Relaxed structures: Cmcm BaPdS2(010) on P-4m2 AlInP2(100) [zincblende (110)]

3 cells of BaPdS2(010) on 5 of AlInP2(100), with [001] along [001]; the film is strained by +1.5% and −1.6% in the plane and +0.2% along its normal. The learned potential PET-MAD placed the film on the substrate, for up to three pairs of terminations. DFT then relaxed up to 6 Å on each side of the interface, with the rest of the substrate held and the rest of the film rigid, and the same atoms of each slab alone.

The interface (25 Al, 30 Ba, 25 In, 50 P, 30 Pd and 60 S atoms), relaxed in r2SCAN+rVV10:
220
Lattice="0 5.688 0 -19.9981 0 0 0 0 60.48" pbc="T T F"
P -16.001 1.447 7.791
P -12.002 1.447 7.791
P -8.002 1.447 7.791
P -4.002 1.447 7.791
P -0.003 1.447 7.791
Al -18 2.474 8.465
Al -14.001 2.474 8.465
Al -10.001 2.474 8.465
Al -6.002 2.474 8.465
Al -2.002 2.474 8.465
In -15.997 0.021 9.915
In -11.997 0.021 9.915
In -7.998 0.021 9.915
In -3.998 0.021 9.915
In 0.002 0.021 9.915
P -17.998 4.163 10.083
P -13.998 4.163 10.083
P -9.999 4.163 10.083
P -5.999 4.163 10.083
P -2 4.163 10.083
P -15.997 1.526 12.002
P -11.998 1.526 12.002
P -7.998 1.526 12.002
P -3.999 1.526 12.002
P 0.001 1.526 12.002
Al -17.997 2.829 12.06
Al -13.997 2.829 12.06
Al -9.998 2.829 12.06
Al -5.998 2.829 12.06
Al -1.998 2.829 12.06
In -15.998 0 14.032
In -11.999 0 14.032
In -7.999 0 14.032
In -4 0 14.032
In 0 0 14.032
P -17.998 4.138 14.032
P -13.999 4.138 14.032
P -9.999 4.138 14.032
P -5.999 4.138 14.032
P -2 4.138 14.032
P -15.998 1.55 16.031
P -11.999 1.55 16.031
P -7.999 1.55 16.031
P -4 1.55 16.031
P 0 1.55 16.031
Al -17.998 2.844 16.031
Al -13.999 2.844 16.031
Al -9.999 2.844 16.031
Al -5.999 2.844 16.031
Al -2 2.844 16.031
In -15.998 0 18.031
In -11.999 0 18.031
In -7.999 0 18.031
In -4 0 18.031
In 0 0 18.031
P -17.998 4.138 18.031
P -13.999 4.138 18.031
P -9.999 4.138 18.031
P -5.999 4.138 18.031
P -2 4.138 18.031
P -15.998 1.55 20.031
P -11.999 1.55 20.031
P -7.999 1.55 20.031
P -4 1.55 20.031
P 0 1.55 20.031
Al -17.998 2.844 20.031
Al -13.999 2.844 20.031
Al -9.999 2.844 20.031
Al -5.999 2.844 20.031
Al -2 2.844 20.031
In -4.001 0.02 22.027
P -17.998 4.141 21.99
P -13.999 4.148 22.018
P -10.001 4.142 21.99
P -6.011 4.168 22.005
P -1.99 4.168 22.005
In -19.984 0.031 22.086
In -16.003 0.009 22.058
In -11.996 0.009 22.058
In -8.015 0.031 22.086
P -4.001 1.665 24.018
Al -17.989 2.871 23.992
Al -14.001 2.865 24.018
Al -10.012 2.871 23.992
Al -6.055 2.918 24.02
Al -1.948 2.918 24.02
P -19.995 1.582 24.121
P -15.98 1.554 24.096
P -12.021 1.555 24.096
P -8.006 1.582 24.121
In -4.002 5.412 25.549
P -18.011 4.257 25.831
P -9.991 4.256 25.832
In -15.829 5.471 25.918
In -12.173 5.47 25.915
P -6.022 4.061 26.064
P -1.983 4.06 26.064
In -7.951 5.661 26.113
In -0.054 5.66 26.111
P -14.001 3.799 26.161
Ba -17.229 2.876 28.375
Ba -10.785 2.878 28.374
Ba -4.004 3.058 28.374
S -19.265 0.461 28.617
S -8.746 0.466 28.615
S -15.616 0.242 28.744
S -12.395 0.242 28.746
S -5.716 0.46 28.932
S -2.299 0.454 28.934
Pd -14.006 1.669 29.812
Pd -14.006 4.519 29.775
Pd -7.314 4.709 29.841
Pd -0.7 4.704 29.842
Pd -7.31 1.878 29.851
Pd -0.704 1.873 29.853
S -15.545 3.108 30.89
S -12.467 3.109 30.89
S -19.037 3.286 30.855
S -8.975 3.29 30.854
S -5.766 3.305 30.935
S -2.247 3.3 30.937
Ba -17.402 0.301 31.454
Ba -10.61 0.304 31.454
Ba -4.008 0.35 31.522
Ba -14.005 3.204 33.587
Ba -7.339 3.204 33.587
Ba -0.673 3.204 33.587
S -15.736 0.347 34.19
S -9.07 0.347 34.19
S -2.404 0.347 34.19
S -18.942 0.377 34.192
S -12.276 0.377 34.192
S -5.61 0.377 34.192
Pd -17.338 1.78 35.213
Pd -10.672 1.78 35.213
Pd -4.006 1.78 35.213
Pd -17.338 4.624 35.203
Pd -10.672 4.624 35.203
Pd -4.006 4.624 35.203
S -18.943 3.221 36.224
S -15.734 3.188 36.224
S -12.277 3.221 36.224
S -9.068 3.188 36.224
S -5.611 3.221 36.224
S -2.402 3.188 36.224
Ba -14.005 0.362 36.828
Ba -7.339 0.362 36.828
Ba -0.673 0.362 36.828
Ba -17.338 3.204 38.933
Ba -10.672 3.204 38.933
Ba -4.006 3.204 38.933
S -19.069 0.347 39.536
S -12.403 0.347 39.536
S -5.737 0.347 39.536
S -15.609 0.377 39.537
S -8.943 0.377 39.537
S -2.277 0.377 39.537
Pd -14.005 4.624 40.549
Pd -7.339 4.624 40.549
Pd -0.673 4.624 40.549
Pd -14.005 1.78 40.558
Pd -7.339 1.78 40.558
Pd -0.673 1.78 40.558
S -19.067 3.188 41.569
S -15.61 3.221 41.57
S -12.401 3.188 41.569
S -8.944 3.221 41.57
S -5.735 3.188 41.569
S -2.278 3.221 41.57
Ba -17.339 0.362 42.174
Ba -10.672 0.362 42.174
Ba -4.006 0.362 42.174
Ba -14.005 3.204 44.278
Ba -7.339 3.204 44.278
Ba -0.673 3.204 44.278
S -15.736 0.347 44.882
S -9.07 0.347 44.882
S -2.404 0.347 44.882
S -18.942 0.377 44.883
S -12.276 0.377 44.883
S -5.61 0.377 44.883
Pd -17.338 1.78 45.904
Pd -10.672 1.78 45.904
Pd -4.006 1.78 45.904
Pd -17.338 4.624 45.894
Pd -10.672 4.624 45.894
Pd -4.006 4.624 45.894
S -18.943 3.221 46.916
S -15.734 3.188 46.915
S -12.277 3.221 46.916
S -9.068 3.188 46.915
S -5.611 3.221 46.916
S -2.402 3.188 46.915
Ba -14.005 0.362 47.519
Ba -7.339 0.362 47.519
Ba -0.673 0.362 47.519
Ba -17.336 3.199 49.629
Ba -10.67 3.199 49.629
Ba -4.004 3.199 49.629
S -19.07 0.363 50.222
S -15.61 0.36 50.223
S -12.404 0.363 50.222
S -8.944 0.36 50.223
S -5.738 0.363 50.222
S -2.278 0.36 50.223
Pd -14.005 1.785 51.281
Pd -7.339 1.785 51.281
Pd -0.673 1.785 51.281
Pd -14.006 4.62 51.276
Pd -7.34 4.62 51.276
Pd -0.674 4.62 51.276
S -19.08 3.205 52.324
S -15.6 3.204 52.321
S -12.414 3.205 52.324
S -8.934 3.204 52.321
S -5.748 3.205 52.324
S -2.268 3.204 52.321
Ba -17.34 0.356 52.684
Ba -10.674 0.356 52.684
Ba -4.008 0.356 52.684

The strained slab of Cmcm BaPdS2(010) alone (30 Ba, 30 Pd and 60 S atoms), relaxed in r2SCAN+rVV10:
120
Lattice="0 5.688 0 -19.9981 0 0 0 0 38.4" pbc="T T F"
Ba -17.336 3.204 7.075
Ba -10.672 3.221 7.075
Ba -4.008 3.193 7.075
S -19.087 0.363 7.447
S -12.421 0.375 7.447
S -8.92 0.359 7.45
S -5.755 0.36 7.447
S -2.253 0.363 7.449
S -15.586 0.376 7.45
Pd -14.002 1.794 8.482
Pd -7.337 1.78 8.482
Pd -0.67 1.782 8.481
Pd -14.003 4.643 8.482
Pd -7.336 4.628 8.481
Pd -0.671 4.631 8.48
S -19.073 3.208 9.528
S -15.599 3.218 9.528
S -12.407 3.22 9.529
S -8.933 3.205 9.527
S -5.741 3.204 9.529
S -2.267 3.207 9.527
Ba -17.34 0.366 10.114
Ba -10.672 0.371 10.114
Ba -4.005 0.356 10.114
Ba -14.005 3.21 12.234
Ba -7.339 3.21 12.234
Ba -0.673 3.21 12.234
S -18.942 0.383 12.838
S -15.736 0.353 12.837
S -12.276 0.383 12.838
S -9.07 0.353 12.837
S -5.61 0.383 12.838
S -2.404 0.353 12.837
Pd -17.338 4.63 13.85
Pd -10.672 4.63 13.85
Pd -4.006 4.63 13.85
Pd -17.338 1.786 13.859
Pd -10.672 1.786 13.859
Pd -4.005 1.786 13.859
S -18.943 3.227 14.871
S -15.734 3.194 14.87
S -12.277 3.227 14.871
S -9.068 3.194 14.87
S -5.611 3.227 14.871
S -2.402 3.194 14.87
Ba -14.005 0.368 15.475
Ba -7.339 0.368 15.475
Ba -0.673 0.368 15.475
Ba -17.338 3.21 17.579
Ba -10.672 3.21 17.579
Ba -4.006 3.21 17.579
S -19.069 0.353 18.183
S -15.609 0.383 18.184
S -12.403 0.353 18.183
S -8.943 0.383 18.184
S -5.737 0.353 18.183
S -2.277 0.383 18.184
Pd -14.005 1.786 19.205
Pd -7.339 1.786 19.205
Pd -0.672 1.786 19.205
Pd -14.005 4.63 19.195
Pd -7.339 4.63 19.195
Pd -0.673 4.63 19.195
S -19.067 3.194 20.216
S -15.61 3.227 20.216
S -12.401 3.194 20.216
S -8.944 3.227 20.216
S -5.735 3.194 20.216
S -2.278 3.227 20.216
Ba -17.338 0.368 20.82
Ba -10.672 0.368 20.82
Ba -4.006 0.368 20.82
Ba -14.005 3.21 22.925
Ba -7.339 3.21 22.925
Ba -0.673 3.21 22.925
S -18.942 0.383 23.53
S -15.736 0.353 23.528
S -12.276 0.383 23.53
S -9.07 0.353 23.528
S -5.61 0.383 23.53
S -2.404 0.353 23.528
Pd -17.338 4.63 24.541
Pd -10.672 4.63 24.541
Pd -4.006 4.63 24.541
Pd -17.338 1.786 24.551
Pd -10.672 1.786 24.551
Pd -4.005 1.786 24.551
S -18.943 3.227 25.562
S -15.734 3.194 25.562
S -12.277 3.227 25.562
S -9.068 3.194 25.562
S -5.611 3.227 25.562
S -2.402 3.194 25.562
Ba -14.005 0.368 26.166
Ba -7.339 0.368 26.166
Ba -0.673 0.368 26.166
Ba -17.336 3.204 28.276
Ba -10.67 3.204 28.276
Ba -4.004 3.204 28.276
S -19.07 0.368 28.869
S -15.61 0.366 28.869
S -12.404 0.368 28.869
S -8.944 0.366 28.869
S -5.738 0.368 28.869
S -2.277 0.366 28.869
Pd -14.005 1.791 29.928
Pd -7.339 1.791 29.928
Pd -0.673 1.791 29.928
Pd -14.006 4.626 29.923
Pd -7.34 4.626 29.923
Pd -0.674 4.626 29.923
S -19.08 3.211 30.971
S -15.6 3.21 30.968
S -12.414 3.211 30.971
S -8.934 3.21 30.968
S -5.748 3.211 30.971
S -2.268 3.21 30.968
Ba -17.34 0.362 31.33
Ba -10.674 0.362 31.33
Ba -4.008 0.362 31.33

The interface (25 Al, 30 Ba, 25 In, 50 P, 30 Pd and 60 S atoms), relaxed in r2SCAN+rVV10:
220
Lattice="0 5.688 0 -19.9981 0 0 0 0 60.48" pbc="T T F"
P -18.003 3.938 7.92
P -14.004 3.938 7.92
P -10.004 3.938 7.92
P -6.004 3.938 7.92
P -2.005 3.938 7.92
In -16.004 5.266 8.503
In -12.005 5.266 8.503
In -8.005 5.266 8.503
In -4.005 5.266 8.503
In -0.006 5.266 8.503
Al -17.997 2.82 10.009
Al -13.998 2.82 10.009
Al -9.998 2.82 10.009
Al -5.999 2.82 10.009
Al -1.999 2.82 10.009
P -15.999 1.528 10.058
P -11.999 1.528 10.058
P -8 1.528 10.058
P -4 1.528 10.058
P 0 1.528 10.058
P -17.997 4.105 12.051
P -13.997 4.105 12.051
P -9.998 4.105 12.051
P -5.998 4.105 12.051
P -1.998 4.105 12.051
In -19.996 5.67 12.099
In -15.996 5.67 12.099
In -11.996 5.67 12.099
In -7.997 5.67 12.099
In -3.997 5.67 12.099
P -15.998 1.55 14.067
P -11.999 1.55 14.067
P -7.999 1.55 14.067
P -4 1.55 14.067
P 0 1.55 14.067
Al -17.998 2.844 14.067
Al -13.999 2.844 14.067
Al -9.999 2.844 14.067
Al -5.999 2.844 14.067
Al -2 2.844 14.067
In -15.998 0 16.066
In -11.999 0 16.066
In -7.999 0 16.066
In -4 0 16.066
In 0 0 16.066
P -17.998 4.138 16.066
P -13.999 4.138 16.066
P -9.999 4.138 16.066
P -5.999 4.138 16.066
P -2 4.138 16.066
P -15.998 1.55 18.066
P -11.999 1.55 18.066
P -7.999 1.55 18.066
P -4 1.55 18.066
P 0 1.55 18.066
Al -17.998 2.844 18.066
Al -13.999 2.844 18.066
Al -9.999 2.844 18.066
Al -5.999 2.844 18.066
Al -2 2.844 18.066
In -15.998 0 20.066
In -11.999 0 20.066
In -7.999 0 20.066
In -4 0 20.066
In 0 0 20.066
P -17.998 4.138 20.066
P -13.999 4.138 20.066
P -9.999 4.138 20.066
P -5.999 4.138 20.066
P -2 4.138 20.066
P -15.999 1.564 22.043
Al -6 2.848 22.03
P -12.001 1.527 22.072
P 0 1.528 22.072
P -8.007 1.567 22.056
P -3.994 1.567 22.056
Al -18.005 2.838 22.081
Al -13.994 2.838 22.081
Al -10.01 2.856 22.096
Al -1.991 2.857 22.096
In -16 0.01 24.018
P -6.001 4.252 23.96
In -8.067 0.053 24.085
In -3.935 0.054 24.086
P -17.939 4.096 24.122
P -14.061 4.095 24.123
P -10.002 4.148 24.136
P -2 4.149 24.136
In -19.954 5.644 24.073
In -12.046 5.643 24.073
Al -6.002 2.529 25.489
P -19.952 1.692 25.893
P -12.05 1.691 25.893
Al -17.786 2.61 26.011
Al -14.216 2.61 26.013
Al -9.986 2.769 26.106
Al -2.016 2.772 26.106
P -16.001 1.121 26.249
P -7.979 1.488 26.166
P -4.023 1.491 26.166
Ba -19.286 0.017 28.243
Ba -12.702 0.014 28.244
Ba -5.999 0.208 28.29
S -10.646 3.348 28.362
S -1.351 3.356 28.359
S -17.638 3.134 28.48
S -14.358 3.134 28.478
S -7.686 3.35 28.871
S -4.31 3.357 28.87
Pd -15.997 1.722 29.527
Pd -15.997 4.555 29.569
Pd -9.292 1.905 29.706
Pd -2.703 1.912 29.705
Pd -9.29 4.768 29.713
Pd -2.705 4.775 29.71
S -17.514 0.309 30.682
S -14.479 0.31 30.68
S -10.981 0.488 30.724
S -1.013 0.495 30.72
S -7.763 0.51 30.829
S -4.232 0.516 30.828
Ba -19.388 3.178 31.289
Ba -12.605 3.176 31.289
Ba -5.997 3.208 31.423
Ba -15.995 0.391 33.44
Ba -9.329 0.391 33.44
Ba -2.663 0.391 33.44
S -17.726 3.222 34.044
S -11.06 3.222 34.044
S -4.394 3.222 34.044
S -14.266 3.251 34.045
S -7.6 3.251 34.045
S -0.934 3.251 34.045
Pd -19.328 1.811 35.056
Pd -12.662 1.811 35.056
Pd -5.996 1.811 35.056
Pd -19.328 4.655 35.066
Pd -12.662 4.655 35.066
Pd -5.996 4.655 35.066
S -17.724 0.375 36.077
S -14.267 0.408 36.078
S -11.058 0.375 36.077
S -7.601 0.408 36.078
S -4.392 0.375 36.077
S -0.935 0.408 36.078
Ba -15.995 3.237 36.682
Ba -9.329 3.237 36.682
Ba -2.663 3.237 36.682
Ba -19.328 0.391 38.786
Ba -12.662 0.391 38.786
Ba -5.996 0.391 38.786
S -14.393 3.222 39.389
S -7.727 3.222 39.389
S -1.061 3.222 39.389
S -17.599 3.251 39.391
S -10.933 3.251 39.391
S -4.267 3.251 39.391
Pd -15.995 1.811 40.402
Pd -9.329 1.811 40.402
Pd -2.663 1.811 40.402
Pd -15.995 4.655 40.412
Pd -9.329 4.655 40.412
Pd -2.663 4.655 40.412
S -17.6 0.408 41.423
S -14.391 0.375 41.423
S -10.934 0.408 41.423
S -7.725 0.375 41.423
S -4.268 0.408 41.423
S -1.059 0.375 41.423
Ba -19.328 3.237 42.027
Ba -12.662 3.237 42.027
Ba -5.996 3.237 42.027
Ba -15.995 0.391 44.132
Ba -9.329 0.391 44.132
Ba -2.663 0.391 44.132
S -17.726 3.222 44.735
S -11.06 3.222 44.735
S -4.394 3.222 44.735
S -14.266 3.251 44.736
S -7.6 3.251 44.736
S -0.934 3.251 44.736
Pd -19.328 1.811 45.748
Pd -12.662 1.811 45.748
Pd -5.996 1.811 45.748
Pd -19.328 4.655 45.757
Pd -12.662 4.655 45.757
Pd -5.996 4.655 45.757
S -17.724 0.375 46.768
S -14.267 0.408 46.769
S -11.058 0.375 46.768
S -7.601 0.408 46.769
S -4.392 0.375 46.768
S -0.935 0.408 46.769
Ba -15.995 3.237 47.373
Ba -9.329 3.237 47.373
Ba -2.663 3.237 47.373
Ba -19.326 0.385 49.482
Ba -12.66 0.385 49.482
Ba -5.994 0.385 49.482
S -17.6 3.234 50.076
S -14.394 3.237 50.076
S -10.934 3.234 50.076
S -7.728 3.237 50.076
S -4.268 3.234 50.076
S -1.062 3.237 50.076
Pd -15.996 1.807 51.129
Pd -9.33 1.807 51.129
Pd -2.664 1.807 51.129
Pd -15.995 4.66 51.135
Pd -9.329 4.66 51.135
Pd -2.663 4.66 51.135
S -17.59 0.391 52.174
S -14.404 0.392 52.177
S -10.924 0.391 52.174
S -7.738 0.392 52.177
S -4.258 0.391 52.174
S -1.072 0.392 52.177
Ba -19.33 3.231 52.537
Ba -12.664 3.231 52.537
Ba -5.998 3.231 52.537
